Relaxed structures: R-3 ZnPdF6(01-12) on R-3m Sr3P2O8(01-12)

3 cells of ZnPdF6(01-12) on 2 of Sr3P2O8(01-12), with [01-1-1] along [2-1-10]; the film is strained by +0.3% and −0.3% in the plane and +0.2% along its normal. The learned potential PET-MAD placed the film on the substrate, for up to three pairs of terminations. DFT then relaxed up to 6 Å on each side of the interface, with the rest of the substrate held and the rest of the film rigid, and the same atoms of each slab alone.

The interface (108 F, 80 O, 20 P, 18 Pd, 30 Sr and 18 Zn atoms), relaxed in r2SCAN+rVV10:
274
Lattice="5.3633 0 0 0 14.5455 0 0 0 56" pbc="T T F"
O 2.682 3.683 6.537
O 2.682 10.956 6.537
Sr 5.362 3.048 7.024
Sr 5.362 10.321 7.024
O 2.69 6.2 7.145
O 2.69 13.473 7.145
P 2.684 4.766 7.628
P 2.684 12.039 7.628
O 1.377 1.553 8.471
O 3.987 1.552 8.473
O 1.408 4.545 8.542
O 3.957 4.541 8.545
O 1.377 8.826 8.471
O 3.987 8.825 8.473
O 1.408 11.817 8.542
O 3.957 11.813 8.545
Sr 0.002 6.704 8.647
Sr 0.002 13.977 8.647
P 2.681 1.377 9.28
P 2.681 8.65 9.28
O 2.682 7.269 9.961
O 2.682 14.542 9.961
Sr 0.001 2.969 10.32
Sr 0.001 10.242 10.32
O 2.68 2.47 10.396
O 2.68 9.742 10.396
Sr 2.683 5.032 10.93
O 5.363 5.543 10.859
Sr 2.683 12.305 10.93
O 5.363 12.815 10.859
O 0 0.746 11.286
O 0 8.019 11.286
P 0 6.643 11.952
P 0 13.916 11.952
O 1.258 3.477 12.639
O 4.105 3.477 12.639
O 1.258 10.749 12.639
O 4.105 10.749 12.639
Sr 2.682 1.34 12.736
Sr 2.682 8.613 12.736
O 1.258 6.476 12.833
O 4.105 6.476 12.833
O 1.258 13.749 12.833
O 4.105 13.749 12.833
P 0 3.31 13.52
P 0 10.583 13.52
O 0 1.926 14.171
O 0 9.199 14.171
Sr 2.682 4.933 14.467
Sr 2.682 12.206 14.467
O 0 4.404 14.61
O 0 11.677 14.61
O 2.682 0.253 15.064
O 2.682 7.526 15.064
Sr 0 6.997 15.207
Sr 0 14.27 15.207
O 2.682 2.731 15.504
O 2.682 10.004 15.504
P 2.682 1.348 16.155
P 2.682 8.621 16.155
O 1.424 5.454 16.842
O 3.939 5.454 16.842
O 1.424 12.727 16.842
O 3.939 12.727 16.842
Sr 0 3.318 16.939
Sr 0 10.59 16.939
O 1.424 1.181 17.036
O 3.939 1.181 17.036
O 1.424 8.454 17.036
O 3.939 8.454 17.036
P 2.682 5.287 17.723
P 2.682 12.56 17.723
O 2.682 3.904 18.374
O 2.682 11.177 18.374
Sr 0 6.911 18.67
Sr 0 14.183 18.67
O 2.682 6.382 18.813
O 2.682 13.655 18.813
O 0 2.231 19.267
O 0 9.504 19.267
Sr 2.682 1.702 19.41
Sr 2.682 8.975 19.41
O 0 4.709 19.706
O 0 11.982 19.706
P 0 3.325 20.357
P 0 10.598 20.357
O 1.258 0.159 21.044
O 4.105 0.159 21.044
O 1.258 7.432 21.044
O 4.105 7.432 21.044
Sr 2.682 5.295 21.141
Sr 2.682 12.568 21.141
O 1.258 3.159 21.238
O 4.105 3.159 21.238
O 1.258 10.431 21.238
O 4.105 10.431 21.238
P 5.363 7.239 21.924
P 0.001 14.541 21.926
O 5.355 5.824 22.489
O 0.007 13.164 22.595
Sr 2.674 1.584 22.943
Sr 2.683 8.849 22.915
O 0.007 1.093 23.022
O 5.361 8.293 23.068
O 2.69 11.455 23.446
Sr 5.347 3.7 23.502
O 2.658 4.102 23.464
Sr 0.004 10.924 23.589
O 2.649 6.603 23.753
O 2.74 13.934 23.968
P 2.66 5.268 24.51
P 2.696 12.521 24.578
Sr 5.289 14.41 25.246
O 3.889 1.96 25.299
O 1.356 5.117 25.317
O 3.981 5.138 25.295
O 1.467 9.439 25.363
O 3.986 9.468 25.391
O 3.968 12.311 25.414
O 1.389 12.366 25.372
O 1.386 1.906 25.467
Sr 0.01 7.274 25.471
P 2.723 9.127 26.237
P 2.694 1.985 26.301
O 2.743 7.658 26.585
Sr 5.288 3.6 26.714
Sr 0.105 11.011 26.953
O 2.738 3.249 27.128
O 2.814 0.737 27.236
O 2.669 10.089 27.48
F 5.32 13.623 27.75
F 5.28 8.689 27.829
F 0.733 4.746 28.556
F 4.804 2.166 28.921
F 1.693 12.098 28.993
Zn 2.938 1.009 29.145
F 4.369 6.553 29.054
F 1.714 7.223 29.085
F 4.446 11.55 29.162
Zn 2.766 10.427 29.442
F 2.024 2.727 29.599
Pd 0.068 8.064 29.635
Pd 0.166 13.124 29.593
F 1.261 0.106 29.929
Zn 2.741 5.773 29.866
Pd 0.341 3.522 29.992
F 1.054 9.643 30.113
F 3.955 14.115 30.055
F 3.789 8.91 30.159
F 3.964 4.293 30.31
F 1.251 4.922 30.891
F 0.302 7.397 31.419
F 0.371 12.434 31.372
F 2.998 1.555 31.534
F 0.181 2.436 31.538
F 2.992 11.207 31.475
F 3.066 6.564 31.629
F 4.914 0.054 32.726
F 2.276 8.985 32.717
F 4.908 9.745 32.709
F 2.295 13.831 32.711
F 4.931 4.905 32.809
F 2.355 4.075 32.871
Pd 3.258 0.847 33.277
Zn 0.583 3.244 33.347
Pd 3.268 5.696 33.333
Zn 0.573 8.126 33.3
Pd 3.253 10.542 33.274
Zn 0.58 12.985 33.303
F 1.602 1.641 33.854
F 4.226 2.406 33.861
F 1.602 6.49 33.854
F 4.226 7.255 33.861
F 1.602 11.338 33.854
F 4.226 12.103 33.861
F 3.507 0.089 35.047
F 3.507 4.938 35.047
F 3.507 9.786 35.047
F 0.795 4.027 35.139
F 0.795 8.876 35.139
F 0.795 13.724 35.139
F 0.077 1.706 36.319
F 2.698 2.476 36.327
F 0.077 6.555 36.319
F 2.698 7.324 36.327
F 0.077 11.403 36.319
F 2.698 12.173 36.327
Zn 3.721 0.847 36.89
Pd 1.04 3.268 36.889
Zn 3.721 5.695 36.89
Pd 1.04 8.117 36.889
Zn 3.721 10.544 36.89
Pd 1.04 12.965 36.889
F 4.746 4.065 37.447
F 4.746 8.914 37.447
F 4.746 13.762 37.447
F 2.006 4.83 37.455
F 2.006 9.679 37.455
F 2.006 14.527 37.455
F 1.287 2.513 38.64
F 1.287 7.362 38.64
F 1.287 12.21 38.64
F 3.939 1.603 38.732
F 3.939 6.452 38.732
F 3.939 11.3 38.732
F 0.479 0.051 39.92
F 3.221 4.13 39.912
F 0.479 4.9 39.92
F 3.221 8.979 39.912
F 0.479 9.748 39.92
F 3.221 13.827 39.912
Pd 4.183 0.844 40.482
Zn 1.501 3.271 40.483
Pd 4.183 5.693 40.482
Zn 1.501 8.119 40.483
Pd 4.183 10.541 40.482
Zn 1.501 12.968 40.483
F 2.526 1.641 41.04
F 5.15 2.406 41.048
F 2.526 6.49 41.04
F 5.15 7.255 41.048
F 2.526 11.338 41.04
F 5.15 12.103 41.048
F 4.431 0.089 42.233
F 4.431 4.938 42.233
F 4.431 9.786 42.233
F 1.719 4.027 42.325
F 1.719 8.876 42.325
F 1.719 13.724 42.325
F 1.001 1.706 43.505
F 3.622 2.476 43.513
F 1.001 6.555 43.505
F 3.622 7.324 43.513
F 1.001 11.403 43.505
F 3.622 12.173 43.513
Zn 4.649 0.859 44.111
Pd 1.964 3.263 44.065
Zn 4.649 5.708 44.111
Pd 1.964 8.111 44.065
Zn 4.649 10.556 44.111
Pd 1.964 12.96 44.065
F 0.311 4.064 44.641
F 0.311 8.913 44.641
F 0.311 13.761 44.641
F 2.946 4.805 44.666
F 2.946 9.654 44.666
F 2.946 14.502 44.666
F 2.209 2.447 45.788
F 2.209 7.295 45.788
F 2.209 12.144 45.788
F 4.879 1.601 45.958
F 4.879 6.45 45.958
F 4.879 11.298 45.958
F 1.404 0.012 47.232
F 4.079 4.16 47.238
F 1.404 4.861 47.232
F 4.079 9.008 47.238
F 1.404 9.709 47.232
F 4.079 13.857 47.238
Zn 2.401 3.196 47.583
Zn 2.401 8.045 47.583
Zn 2.401 12.893 47.583
Pd 5.109 0.851 47.769
Pd 5.109 5.7 47.769
Pd 5.109 10.548 47.769
F 3.466 1.712 48.325
F 0.777 2.389 48.323
F 3.466 6.56 48.325
F 0.777 7.238 48.323
F 3.466 11.409 48.325
F 0.777 12.086 48.323
F 5.313 0.129 49.468
F 5.313 4.977 49.468
F 5.313 9.825 49.468

The strained slab of R-3 ZnPdF6(01-12) alone (108 F, 18 Pd and 18 Zn atoms), relaxed in r2SCAN+rVV10:
144
Lattice="5.3633 0 0 0 14.5455 0 0 0 35.84" pbc="T T F"
F 5.272 3.972 7.139
F 5.273 8.82 7.138
F 5.273 13.669 7.139
F 4.461 1.72 8.309
F 1.758 2.403 8.287
F 4.461 6.569 8.309
F 1.759 7.251 8.287
F 4.461 11.418 8.309
F 1.758 12.1 8.287
Pd 0.122 3.264 8.846
Pd 0.122 8.113 8.845
Pd 0.122 12.961 8.846
Zn 2.825 0.923 9.039
Zn 2.826 5.772 9.039
Zn 2.825 10.62 9.039
F 3.83 4.106 9.373
F 1.148 4.81 9.364
F 3.831 8.954 9.373
F 1.148 9.659 9.364
F 3.83 13.803 9.373
F 1.147 14.508 9.364
F 0.362 2.535 10.657
F 0.362 7.384 10.657
F 0.361 12.232 10.657
F 3.028 1.676 10.829
F 3.028 6.524 10.829
F 3.028 11.373 10.829
F 4.914 0.065 11.974
F 2.292 4.169 11.954
F 4.914 4.913 11.974
F 2.292 9.018 11.954
F 4.914 9.762 11.974
F 2.292 13.866 11.954
Pd 3.266 0.864 12.55
Zn 0.581 3.272 12.497
Pd 3.266 5.712 12.55
Zn 0.581 8.12 12.497
Pd 3.266 10.561 12.55
Zn 0.581 12.969 12.497
F 1.608 1.652 13.093
F 4.232 2.417 13.101
F 1.608 6.501 13.093
F 4.232 7.266 13.101
F 1.608 11.349 13.093
F 4.232 12.114 13.101
F 3.512 0.1 14.286
F 3.512 4.949 14.286
F 3.512 9.797 14.286
F 0.801 4.038 14.378
F 0.801 8.887 14.378
F 0.801 13.736 14.378
F 0.083 1.717 15.558
F 2.704 2.487 15.566
F 0.083 6.566 15.558
F 2.704 7.335 15.566
F 0.083 11.415 15.558
F 2.704 12.184 15.566
Zn 3.727 0.858 16.13
Pd 1.045 3.28 16.128
Zn 3.727 5.706 16.13
Pd 1.045 8.128 16.128
Zn 3.727 10.555 16.13
Pd 1.045 12.977 16.128
F 4.751 4.076 16.686
F 2.012 4.841 16.694
F 4.751 8.925 16.686
F 2.012 9.69 16.694
F 4.751 13.774 16.686
F 2.012 14.538 16.694
F 1.293 2.525 17.88
F 1.293 7.373 17.88
F 1.293 12.222 17.88
F 3.944 1.614 17.971
F 3.944 6.463 17.971
F 3.944 11.311 17.971
F 0.484 0.062 19.159
F 3.226 4.142 19.151
F 0.484 4.911 19.159
F 3.226 8.99 19.151
F 0.484 9.759 19.159
F 3.226 13.839 19.151
Pd 4.189 0.855 19.721
Zn 1.507 3.282 19.723
Pd 4.189 5.704 19.721
Zn 1.507 8.13 19.723
Pd 4.189 10.552 19.721
Zn 1.507 12.979 19.723
F 2.532 1.652 20.28
F 5.156 2.417 20.287
F 2.532 6.501 20.28
F 5.156 7.266 20.287
F 2.532 11.349 20.28
F 5.156 12.114 20.287
F 4.436 0.1 21.473
F 4.436 4.949 21.473
F 4.436 9.797 21.473
F 1.725 4.038 21.564
F 1.725 8.887 21.564
F 1.725 13.736 21.564
F 1.007 1.717 22.745
F 1.007 6.566 22.745
F 1.007 11.415 22.745
F 3.628 2.487 22.752
F 3.628 7.335 22.752
F 3.628 12.184 22.752
Pd 1.97 3.274 23.304
Pd 1.97 8.123 23.304
Pd 1.97 12.971 23.304
Zn 4.654 0.87 23.35
Zn 4.654 5.719 23.35
Zn 4.654 10.568 23.35
F 0.317 4.075 23.881
F 2.951 4.816 23.905
F 0.317 8.924 23.881
F 2.951 9.665 23.905
F 0.317 13.773 23.881
F 2.951 14.513 23.905
F 2.215 2.458 25.028
F 2.215 7.307 25.028
F 2.215 12.155 25.028
F 4.885 1.612 25.198
F 4.885 6.461 25.198
F 4.885 11.309 25.198
F 1.409 0.023 26.471
F 4.084 4.171 26.478
F 1.409 4.872 26.471
F 4.084 9.02 26.478
F 1.409 9.72 26.471
F 4.084 13.868 26.478
Zn 2.406 3.208 26.822
Zn 2.406 8.056 26.822
Zn 2.406 12.905 26.822
Pd 5.115 0.862 27.009
Pd 5.115 5.711 27.009
Pd 5.115 10.559 27.009
F 3.472 1.723 27.565
F 0.783 2.401 27.562
F 3.472 6.571 27.565
F 0.783 7.249 27.562
F 3.472 11.42 27.565
F 0.783 12.098 27.562
F 5.319 0.14 28.708
F 5.319 4.988 28.708
F 5.319 9.837 28.708
